Relaxed structures: Fd-3m Si(111) on Cm AlGa3N4(010) [wurtzite (11-20)]

9 cells of Si(111) on 2 of AlGa3N4(010), with [1-10] along [001]; the film is strained by +3.0% and −5.0% in the plane and +0.6% along its normal. The learned potential PET-MAD placed the film on the substrate, for up to three pairs of terminations. DFT then relaxed up to 6 Å on each side of the interface, with the rest of the substrate held and the rest of the film rigid, and the same atoms of each slab alone.

The strained slab of Fd-3m Si(111) alone (H9Si144), relaxed in r2SCAN+rVV10:
153
Lattice="-10.9508 0 0 -5.4764 -10.2742 0 0 0 38.4" pbc="T T F"
Si -15.609 -8.888 6.738
Si -10.133 -5.463 6.738
Si -4.657 -2.039 6.738
Si -11.957 -8.881 7.679
Si -8.314 -8.88 7.671
Si -13.79 -5.456 7.671
Si -6.482 -5.456 7.679
Si -11.957 -2.031 7.679
Si -8.314 -2.031 7.671
Si -10.138 -10.239 7.934
Si -4.662 -6.814 7.934
Si -10.137 -3.389 7.934
Si -13.939 -9.998 7.952
Si -6.329 -9.991 7.97
Si -11.804 -6.566 7.97
Si -8.463 -6.573 7.952
Si -6.328 -3.141 7.97
Si -2.987 -3.148 7.952
Si -13.799 -10.082 10.343
Si -10.139 -10.079 10.331
Si -6.474 -10.079 10.345
Si -11.949 -6.654 10.345
Si -8.323 -6.657 10.342
Si -4.664 -6.654 10.331
Si -10.139 -3.229 10.331
Si -6.473 -3.23 10.345
Si -2.847 -3.233 10.343
Si -10.137 -7.862 11.147
Si -13.785 -7.848 11.129
Si -6.496 -7.846 11.133
Si -11.971 -4.421 11.133
Si -8.309 -4.423 11.129
Si -4.662 -4.437 11.147
Si -10.137 -1.012 11.147
Si -6.495 -0.996 11.133
Si -2.833 -0.998 11.129
Si -13.789 -7.867 13.488
Si -10.138 -7.867 13.488
Si -6.488 -7.867 13.488
Si -11.963 -4.442 13.488
Si -8.313 -4.442 13.488
Si -4.663 -4.442 13.488
Si -10.138 -1.017 13.488
Si -6.487 -1.017 13.488
Si -2.837 -1.017 13.488
Si -15.614 -9.054 14.291
Si -11.963 -9.054 14.291
Si -8.313 -9.054 14.291
Si -13.788 -5.63 14.291
Si -10.138 -5.63 14.291
Si -6.487 -5.63 14.291
Si -11.963 -2.205 14.291
Si -8.312 -2.205 14.291
Si -4.662 -2.205 14.291
Si -15.614 -9.008 16.642
Si -11.964 -9.008 16.642
Si -8.313 -9.008 16.642
Si -13.788 -5.584 16.642
Si -10.138 -5.584 16.642
Si -6.488 -5.584 16.642
Si -11.963 -2.159 16.642
Si -8.313 -2.159 16.642
Si -4.662 -2.159 16.642
Si -13.789 -10.196 17.444
Si -10.138 -10.196 17.444
Si -6.488 -10.196 17.444
Si -11.963 -6.771 17.444
Si -8.313 -6.771 17.444
Si -4.663 -6.771 17.444
Si -10.138 -3.347 17.444
Si -6.487 -3.347 17.444
Si -2.837 -3.347 17.444
Si -13.789 -10.15 19.795
Si -10.139 -10.15 19.795
Si -6.488 -10.15 19.795
Si -11.963 -6.725 19.795
Si -8.313 -6.725 19.795
Si -4.663 -6.725 19.795
Si -10.138 -3.3 19.795
Si -6.488 -3.3 19.795
Si -2.837 -3.3 19.795
Si -13.788 -7.913 20.597
Si -10.138 -7.913 20.597
Si -6.488 -7.913 20.597
Si -11.963 -4.488 20.597
Si -8.313 -4.488 20.597
Si -4.662 -4.488 20.597
Si -10.137 -1.063 20.597
Si -6.487 -1.063 20.597
Si -2.837 -1.063 20.597
Si -13.789 -7.867 22.948
Si -10.138 -7.867 22.948
Si -6.488 -7.867 22.948
Si -11.963 -4.442 22.948
Si -8.313 -4.442 22.948
Si -4.663 -4.442 22.948
Si -10.138 -1.017 22.948
Si -6.487 -1.017 22.948
Si -2.837 -1.017 22.948
Si -15.614 -9.054 23.751
Si -11.963 -9.054 23.751
Si -8.313 -9.054 23.751
Si -13.788 -5.63 23.751
Si -10.138 -5.63 23.751
Si -6.487 -5.63 23.751
Si -11.963 -2.205 23.751
Si -8.312 -2.205 23.751
Si -4.662 -2.205 23.751
Si -15.613 -9.073 26.095
Si -11.963 -9.073 26.095
Si -8.312 -9.073 26.095
Si -13.788 -5.648 26.095
Si -10.137 -5.648 26.095
Si -6.487 -5.648 26.095
Si -11.962 -2.223 26.095
Si -8.312 -2.223 26.095
Si -4.662 -2.223 26.095
Si -13.787 -10.267 26.891
Si -10.137 -10.267 26.891
Si -6.487 -10.267 26.891
Si -11.962 -6.843 26.891
Si -8.312 -6.843 26.891
Si -4.661 -6.843 26.891
Si -10.136 -3.418 26.891
Si -6.486 -3.418 26.891
Si -2.836 -3.418 26.891
Si -13.796 -10.268 29.237
Si -10.146 -10.268 29.237
Si -6.496 -10.268 29.237
Si -11.971 -6.843 29.237
Si -8.321 -6.843 29.237
Si -4.67 -6.843 29.237
Si -10.146 -3.418 29.237
Si -6.495 -3.418 29.237
Si -2.845 -3.418 29.237
Si -13.795 -8.04 30.008
Si -10.145 -8.04 30.008
Si -6.495 -8.04 30.008
Si -11.97 -4.615 30.008
Si -8.32 -4.615 30.008
Si -4.669 -4.615 30.008
Si -10.144 -1.19 30.008
Si -6.494 -1.19 30.008
Si -2.844 -1.19 30.008
H -13.796 -8.054 31.504
H -10.146 -8.054 31.504
H -6.496 -8.054 31.504
H -11.971 -4.63 31.504
H -8.32 -4.63 31.504
H -4.67 -4.63 31.504
H -10.145 -1.205 31.504
H -6.495 -1.205 31.504
H -2.845 -1.205 31.504
